Relaxed surfaces of Lu2Ni2GaGe3 (Amm2)

Miller indices refer to the conventional cell with roughly a = 3.9 Å, b = 3.9 Å, c = 17.2 Å. A slab's termination, or an adsorbate's site, needn't be the most stable one. Unless it was free, the lattice is the bulk crystal's, which may come from another functional.

A (113) slab (5 Ga, 15 Ge, 10 Lu and 10 Ni atoms), relaxed in PBEsol with the first 10 atoms held:
40
Lattice="5.5617 0 0 -1.4365 9.5694 0 0 0 26.5809" pbc="T T F"
Ni -0.031 2.178 11.453
Ni 2.75 4.598 12.625
Ge 1.344 8.521 12.98
Lu -0.031 5.576 13.099
Ga 1.375 2.77 13.285
Ge 4.156 2.794 13.296
Lu 4.125 9.559 13.483
Ge 2.75 6.612 13.6
Ni 2.781 0.966 13.956
Ni 0 3.386 15.128
Ge 2.507 1.196 8.024
Ni 2.796 6.904 7.966
Ga 1.28 5.122 8.194
Ge 4.233 5.097 8.167
Ge 2.873 9.146 8.224
Lu 0.036 7.987 8.327
Lu -0.084 2.366 8.611
Ni 2.738 3.31 8.867
Ni -0.06 5.84 10.185
Ge 5.435 0.12 10.494
Lu 2.721 6.808 10.574
Ge 1.36 4.009 10.742
Ga 4.11 3.997 10.735
Lu 2.719 1.215 11.01
Ge -0.112 7.842 11.187
Ge 4.199 7.284 15.396
Lu 2.815 4.345 15.564
Ge 1.405 1.57 15.831
Ga 4.157 1.55 15.853
Lu 1.367 8.325 16.002
Ge 0.109 5.451 16.079
Ni 4.144 9.289 16.391
Ni 2.763 2.231 17.721
Lu 0.032 3.203 17.964
Lu 4.061 7.126 18.251
Ga 1.307 0.432 18.41
Ge 4.276 0.451 18.388
Ge 1.2 5.99 18.37
Ge 2.982 4.346 18.558
Ni 1.387 8.228 18.615

A (011) slab (3 Ga, 9 Ge, 6 Lu and 6 Ni atoms), relaxed in PBEsol with the first 8 atoms held:
24
Lattice="3.9544 0 0 0 8.8318 0 0 0 25.8508" pbc="T T F"
Lu 0 7.954 11.434
Ge 1.977 1.505 11.975
Ni 0 2.803 12.27
Ge 0 4.985 12.765
Ge 1.977 6.397 13.086
Ni 1.977 8.579 13.581
Ga 0 1.046 13.876
Lu 1.977 3.429 14.417
Lu 0 0.071 7.957
Ge 1.977 2.295 7.985
Ni 0 3.52 8.394
Ge 0 5.828 8.415
Ge 1.977 7.086 9.378
Ni 1.977 0.529 9.762
Ga 0 1.913 10.094
Lu 1.977 4.259 10.447
Lu 0 7.121 15.386
Ge 1.977 0.654 15.753
Ni 0 2.03 16.109
Ge 0 4.315 16.454
Ge 1.977 5.552 17.449
Ni 1.977 7.836 17.386
Ga 0 0.236 17.924
Lu 1.977 2.555 17.855

A (117) slab (6 Ga, 18 Ge, 12 Lu and 12 Ni atoms), relaxed in PBEsol with the first 18 atoms held:
48
Lattice="5.5617 0 0 -1.498 12.996 0 0 0 26.2509" pbc="T T F"
Lu 2.781 3.213 11.26
Lu 4.125 8.823 11.306
Ge 0 3.976 12.122
Ni 1.344 9.542 12.118
Ga -0.061 11.466 12.194
Ge 2.719 11.484 12.214
Ni 2.812 0.411 12.289
Ge 4.156 5.977 12.285
Lu 0.031 1.131 13.103
Lu 1.375 6.741 13.148
Ge 2.812 1.894 13.965
Ni 4.156 7.46 13.961
Ga 2.75 9.384 14.037
Ge 1.406 3.895 14.128
Ge -0.031 9.401 14.057
Ni 4.125 11.325 14.132
Lu 1.344 12.044 14.945
Lu 4.187 4.659 14.991
Lu -1.385 12.986 7.938
Ge 4.373 2.622 8.255
Ga 1.428 2.67 8.348
Ni 2.854 0.758 8.482
Ge -0.408 7.917 8.475
Ge 4.137 10.144 8.455
Ni 2.976 4.343 8.908
Lu 0.229 5.292 9.522
Lu 1.343 10.923 9.548
Ge 3.109 6.363 9.922
Ni 4.111 11.609 10.285
Ge 1.441 0.601 10.388
Ga 4.219 0.593 10.386
Ni 0.027 2.508 10.426
Ge 1.287 8.017 10.403
Ni 1.391 5.364 15.816
Ge -1.37 12.843 15.849
Ga -0.034 7.254 15.868
Ge 2.75 7.284 15.86
Ni 1.343 9.25 15.968
Ge 3.896 1.525 16.31
Lu 1.232 2.586 16.722
Lu 4.121 9.929 16.703
Ni 4.136 3.518 17.36
Ni 4.109 7.081 17.765
Ge 1.314 10.711 17.793
Ge 0.331 12.948 17.775
Ge 0.044 5.217 17.93
Ga 2.635 5.203 17.971
Lu 1.333 7.873 18.317

A (126) slab (7 Ga, 21 Ge, 14 Lu and 14 Ni atoms), relaxed in PBEsol with the first 21 atoms held:
56
Lattice="8.823 0 0 2.6004 10.091 0 0 0 25.5297" pbc="T T F"
Ge 4.373 3.278 10.759
Ge 2.6 4.97 10.753
Lu 5.24 6.41 10.901
Ni 7.879 7.793 11.083
Ge 6.106 9.386 11.137
Ni 4.373 1.368 11.925
Ga 8.745 9.865 11.871
Lu 7.012 2.75 12.108
Ge 7.879 5.884 12.249
Ge 9.651 4.191 12.256
Lu 10.518 7.323 12.397
Ge 8.784 0.208 12.633
Ni 4.334 8.707 12.579
Ga 2.6 0.688 13.368
Ni 0.828 2.281 13.422
Lu 3.467 3.664 13.604
Ge 4.334 6.797 13.745
Ge 6.106 5.104 13.752
Lu 6.973 8.237 13.893
Ge 5.24 1.122 14.129
Ni 9.612 9.62 14.075
Ge 0.848 3.149 7.703
Lu 0.218 0.001 7.923
Ge 2.777 1.639 7.858
Ge 4.276 7.561 8.043
Lu 3.386 4.477 8.143
Ni 5.949 5.999 8.391
Ga 7.012 8.041 8.782
Ge 6.053 3.81 8.857
Ni 5.273 9.67 8.891
Lu 5.221 0.894 9.262
Ge 7.977 2.373 9.332
Ge 9.56 8.404 9.406
Lu 8.685 5.397 9.487
Ni 2.481 6.854 9.46
Ni 7.904 0.344 10.364
Ga 3.504 8.84 10.381
Lu 1.728 1.803 10.666
Ni 6.139 3.168 14.863
Ga 7.946 1.594 15.051
Lu 8.757 4.638 15.071
Ge 9.581 7.646 15.242
Lu 3.491 9.145 15.272
Ge 2.635 6.108 15.482
Ni 3.52 0.321 15.636
Ge 1.803 1.921 15.629
Ni 2.602 4.008 16.312
Ga 4.349 2.476 16.485
Lu 5.297 5.47 16.469
Ge 5.906 8.374 16.673
Lu 8.551 10.002 16.661
Ni 8.992 2.745 16.981
Ge 7.939 7.045 17.102
Ge 6.693 2.794 17.297
Ni 7.764 4.824 17.587
Ga 1.217 4.688 17.978

A (124) slab (7 Ga, 21 Ge, 14 Lu and 14 Ni atoms), relaxed in PBEsol with the first 22 atoms held:
56
Lattice="8.823 0 0 -2.6779 9.2987 0 0 0 26.4024" pbc="T T F"
Lu 0.867 8.649 11.068
Ge 2.639 6.055 11.177
Ge 6.184 0.748 11.445
Ge 4.411 2.42 11.71
Ga 5.278 6.41 11.979
Lu 7.051 3.817 12.088
Ni 3.506 7.974 12.288
Ni 0.867 5.153 12.491
Lu 0 0.011 12.691
Ge -0.906 6.716 12.8
Ge 2.639 1.409 13.068
Ge 0.867 3.081 13.334
Ga 1.734 7.071 13.602
Lu 3.506 4.478 13.712
Ni -0.039 8.635 13.912
Ni 6.145 5.814 14.114
Lu 5.278 0.672 14.315
Ge 4.373 7.377 14.424
Ge 7.917 2.07 14.692
Ge 6.145 3.742 14.957
Ga -1.811 7.732 15.226
Lu -0.039 5.138 15.335
Ge 0.832 4.851 7.927
Ni 2.45 3.201 7.958
Ge 2.54 0.934 8.085
Lu -0.682 7.32 8.133
Ge 1.945 8.964 8.314
Ga 3.496 5.18 8.667
Lu 5.052 2.498 8.938
Ni 1.795 6.804 9.048
Ni -0.966 3.925 9.174
Ge 6.077 5.427 9.305
Lu 4.359 7.966 9.573
Ge 7.778 1.712 9.69
Ge 0.906 0.182 9.877
Lu 1.682 3.102 10.434
Ga 0.027 5.718 10.378
Ni -1.814 7.306 10.593
Ni 4.428 4.497 10.86
Ni 5.205 9.287 15.529
Ni 2.657 6.469 15.823
Lu 1.815 1.378 15.962
Ge 0.813 8.036 16.01
Ge 2.593 4.286 16.504
Ge 4.543 2.777 16.698
Lu 5.297 5.817 16.833
Ni 4.477 0.565 17.139
Ga 3.568 8.332 17.153
Ni -0.954 7.001 17.386
Lu 7.245 1.975 17.457
Ge 6.099 8.566 17.713
Ge -1.092 4.814 18.093
Lu 1.495 6.382 18.242
Ge 1 3.508 18.326
Ni 0.907 1.242 18.413
Ga 0.028 9.01 18.474

A (213) slab (7 Ga, 21 Ge, 14 Lu and 14 Ni atoms), relaxed in PBEsol with the first 20 atoms held:
56
Lattice="8.7646 0 0 -3.5293 9.0101 0 0 0 26.6212" pbc="T T F"
Ge -0.892 2.843 11.206
Ni 3.49 4.115 11.597
Ni 6.127 1.285 11.651
Ga 1.745 2.558 12.042
Lu 5.235 8.999 12.175
Ge 3.49 6.253 12.255
Ge -0.892 7.638 12.68
Lu 6.127 4.894 12.76
Ge 4.382 2.324 12.893
Ni 2.637 0.767 13.337
Ni 0 3.597 13.284
Ga 7.02 2.04 13.729
Ge 0 5.735 13.941
Lu 1.745 8.48 13.862
Lu 2.637 4.375 14.446
Ge 4.382 7.119 14.367
Ge 0.892 1.806 14.58
Ni 7.912 0.248 15.024
Ni 5.274 3.078 14.971
Ga 3.529 1.521 15.415
Ge 3.86 0.15 7.644
Ge 6.14 3.903 7.848
Lu -0.876 6.434 8.042
Ni 4.471 2.289 8.299
Ga -0.121 3.525 8.608
Ni 1.584 5.185 8.599
Ge 1.895 7.444 8.608
Lu 6.91 1.042 8.949
Ge -2.566 8.641 8.969
Ge 2.601 3.262 9.393
Lu 4.341 5.853 9.441
Ni 0.795 1.716 9.944
Ni -1.753 4.732 10.044
Ga 5.266 3.128 10.356
Lu 3.458 0.563 10.529
Ge -1.962 6.888 10.653
Ge 2.5 8.117 11.001
Lu 0.839 5.455 11.094
Lu -1.736 7.932 15.547
Ge 5.369 5.26 15.622
Ge 1.06 6.492 15.962
Lu -0.829 3.83 16.066
Ge 6.139 1.246 16.244
Ni 0.894 8.641 16.608
Ni 1.819 2.636 16.681
Lu 3.548 7.458 17.147
Ga 0.014 1.097 17.261
Ge 1.667 4.747 17.632
Lu 4.464 3.337 17.668
Ge 2.778 0.832 18.007
Ge 5.974 5.935 18.021
Ni -2.443 8.196 18.066
Ni 6.912 2.2 18.263
Lu -0.031 6.942 18.566
Ga 5.329 0.512 18.773
Ge -1.132 4.257 18.971

A (115) slab (5 Ga, 15 Ge, 10 Lu and 10 Ni atoms), relaxed in PBEsol with the first 14 atoms held:
40
Lattice="5.5617 0 0 1.3136 11.0681 0 0 0 25.5071" pbc="T T F"
Ge 4.156 6.669 11.224
Ge 5.562 4.669 11.396
Lu 1.375 7.566 11.948
Ni 2.812 1.181 12.154
Ga 2.75 10.32 12.384
Ge 5.531 10.34 12.4
Ni 4.156 8.41 12.629
Lu 5.592 2.026 12.836
Ge 1.406 4.922 13.387
Ge 2.812 2.922 13.56
Lu 4.187 5.819 14.111
Ni 1.375 10.503 14.318
Ga 5.562 8.573 14.547
Ge 2.781 8.594 14.564
Ge 4.357 2.744 7.794
Lu 0.097 0.118 7.934
Ga 1.421 2.805 7.907
Ni 2.963 4.553 8.124
Ni 2.851 0.932 8.339
Lu 5.734 5.531 8.694
Ge 2.998 6.661 8.924
Ge 1.192 8.339 8.944
Lu 4.111 9.357 9.841
Ni 5.574 2.931 9.97
Ga 4.206 1.034 10.256
Ge 1.444 1.057 10.251
Ni 1.36 10.124 10.432
Lu 2.806 3.83 10.652
Ni 1.417 6.688 14.735
Lu 2.855 0.24 14.908
Ge 5.7 1.265 15.7
Ge 3.881 2.956 15.905
Lu 1.231 4.077 16.143
Ni 4.123 8.688 16.529
Ni 4.17 5.073 16.641
Ge 5.642 6.861 16.82
Ga 2.643 6.82 16.864
Lu 1.382 9.661 16.978
Ge 1.807 1.62 17.573
Ge 4.224 10.557 17.815

A (313) slab (9 Ga, 27 Ge, 18 Lu and 18 Ni atoms), relaxed in PBEsol with the first 24 atoms held:
72
Lattice="10.4207 0 0 3.8156 10.4723 0 0 0 25.6532" pbc="T T F"
Ni 3.11 1.961 11.282
Ge 3.954 7.622 11.455
Lu 11.125 7.764 11.512
Ga 11.307 2.75 11.603
Ge 8.027 8 11.609
Lu 8.209 2.987 11.7
Ge 4.959 3.128 11.757
Ni 5.803 8.789 11.93
Ni 11.329 4.954 12.502
Ge 8.357 0.143 12.675
Lu 5.108 0.284 12.733
Ge 2.01 0.521 12.829
Ga 9.106 5.743 12.824
Lu 6.007 5.98 12.92
Ge 2.757 6.121 12.978
Ni 10.207 1.309 13.151
Ni 9.127 7.947 13.723
Ge 6.156 3.136 13.896
Lu 2.906 3.277 13.954
Ga 6.904 8.736 14.044
Ge 10.229 3.514 14.05
Lu 3.806 8.973 14.141
Ge 10.976 9.114 14.198
Ni 8.005 4.302 14.372
Ge 3.672 9.517 7.763
Ge 5.23 4.625 7.932
Ni 3.164 3.584 7.993
Ga 11.314 4.361 8
Ge 8.055 9.54 7.952
Lu 11.122 9.267 8.141
Ni 5.821 10.173 8.311
Lu 8.189 4.433 8.35
Ge 8.344 1.464 8.698
Ga 8.99 7.265 8.931
Ni 11.269 6.551 8.958
Lu 5.051 1.809 9.138
Ge 1.931 1.948 9.081
Ge 2.901 7.58 9.122
Lu 5.956 7.506 9.263
Ni 10.084 2.768 9.493
Ni 9.233 9.421 10.132
Ge 6.046 4.698 10.254
Lu 2.967 4.818 10.293
Ge 10.231 5.003 10.419
Ga 6.975 10.219 10.37
Lu 0.017 0.037 10.524
Ge 7.159 0.317 10.578
Ni 7.994 5.821 10.676
Ni 3.073 0.464 14.969
Ge 3.966 5.948 15.069
Lu 11.114 6.237 15.121
Ga 0.829 1.272 15.255
Ge 7.975 6.501 15.264
Lu 8.142 1.447 15.368
Ge 5.025 1.575 15.399
Ni 5.731 7.282 15.56
Ni 11.43 3.528 16.157
Lu 8.961 9.248 16.365
Lu 6.034 4.391 16.516
Ge 12.031 9.155 16.517
Ga 9.151 4.288 16.634
Ge 5.89 9.451 16.653
Ni 14.066 10.221 16.776
Ge 2.797 4.778 16.93
Lu 2.82 1.768 17.344
Ni 9.19 6.605 17.277
Lu 3.772 7.473 17.476
Ge 10.242 1.964 17.641
Ge 5.825 1.631 17.722
Ni 7.945 2.564 17.705
Ga 6.938 7.143 17.734
Ge 11.31 7.192 17.904

A (100) slab (3 Ga, 9 Ge, 6 Lu and 6 Ni atoms), relaxed in PBEsol with the first 8 atoms held:
24
Lattice="3.9109 0 0 -1.9555 8.6126 0 0 0 25.126" pbc="T T F"
Ge 1.955 1.165 11.574
Lu 0 3.764 11.574
Ge 1.955 6.181 11.574
Ni 0 7.539 11.574
Lu 0 0.012 13.552
Ge 1.955 2.613 13.552
Ni 1.955 4.85 13.552
Ga 0 6.208 13.552
Ge 1.955 1.342 7.439
Ge 1.956 6.193 7.508
Ni 0 7.584 7.627
Lu 0.001 3.813 7.799
Lu 0 0.054 9.476
Ge 1.957 2.56 9.582
Ni 1.955 4.849 9.576
Ga 0 6.237 9.57
Ge 1.954 1.226 15.533
Ge 1.955 6.18 15.54
Lu 0 3.725 15.638
Ni 0 7.551 15.571
Lu 0 0.044 17.288
Ni 1.955 4.771 17.438
Ge 1.955 2.429 17.692
Ga 0 6.179 17.669

A (219) slab (8 Ga, 24 Ge, 16 Lu and 16 Ni atoms), relaxed in PBEsol with the first 28 atoms held:
64
Lattice="8.7646 0 0 -1.8231 11.7143 0 0 0 24.9878" pbc="T T F"
Lu 3.49 1.187 10.522
Ni 1.706 6.354 10.486
Ni 0.853 2.583 10.609
Lu -0.931 7.751 10.574
Ge 5.196 9.195 10.705
Ge 2.598 4.18 10.881
Ga 5.235 3.562 11.512
Ge 0.814 10.26 11.687
Ni 6.981 5.158 11.784
Lu 6.942 11.706 11.82
Ni 6.127 1.387 11.906
Lu 4.343 6.555 11.871
Ge 1.706 7.999 12.003
Ge 7.873 2.984 12.179
Ga 1.745 2.366 12.809
Ge 6.088 9.064 12.984
Ni 3.49 3.962 13.081
Lu 3.451 10.51 13.117
Ni 2.637 0.191 13.204
Lu 0.853 5.359 13.168
Ge 6.981 6.803 13.3
Ge 4.382 1.788 13.476
Ga 7.02 1.17 14.107
Ge 2.598 7.868 14.282
Ni 0 2.766 14.378
Lu -0.039 9.313 14.414
Lu 6.127 4.163 14.466
Ni 6.088 10.709 14.501
Ga 6.702 7.598 7.601
Ge 4.245 2.051 7.777
Ge 1.445 6.66 7.839
Ge 3.446 11.574 8.002
Lu 1.794 3.656 8.205
Ni 0.027 8.424 8.194
Ni -0.62 5.89 8.336
Lu 6.104 10.386 8.336
Ga 3.56 5.963 8.815
Ge 0.78 0.962 8.926
Ni 5.118 7.589 9.204
Ge 0.127 10.481 9.21
Ni 4.393 3.759 9.277
Lu 6.956 2.355 9.357
Lu 2.633 8.982 9.37
Ge 6.117 5.387 9.461
Ga -0.036 4.753 10.249
Ge 4.233 11.455 10.39
Ge 3.557 5.611 14.592
Ge 0.881 0.587 14.737
Lu 2.659 3.007 15.625
Lu 5.158 8.023 15.56
Ga 1.626 11.665 15.615
Ni 5.194 1.577 15.696
Ge 7.626 6.54 15.805
Ni 2.71 9.464 15.823
Ge 0.089 4.389 16.061
Ge 4.251 11.124 16.068
Ni -0.496 11.11 16.646
Lu 1.668 6.716 16.66
Lu 7.823 1.665 16.785
Ni -1.048 8.596 16.802
Ge 4.349 5.487 16.971
Ge 5.32 3.265 17.208
Ge 1.004 9.466 17.275
Ga 6.214 10.295 17.266

A (001) slab (2 Ga, 6 Ge, 4 Lu and 4 Ni atoms), relaxed in PBEsol with the first 6 atoms held:
16
Lattice="3.9109 0 0 0 3.9544 0 0 0 31.0168" pbc="T T F"
Ni 1.955 0 12.547
Lu 0 1.977 13.633
Ge 1.955 0 14.784
Ge 1.955 1.977 16.233
Lu 0 0 17.385
Ni 1.955 1.977 18.47
Ge 0 1.977 7.656
Lu 1.955 0 8.737
Ni 0 1.977 9.93
Ga 0 0 11.22
Ge 1.955 1.977 11.243
Ga 1.955 0 19.782
Ge 0 1.977 19.796
Ni 0 0 21.093
Lu 1.955 1.977 22.282
Ge 0 0 23.37
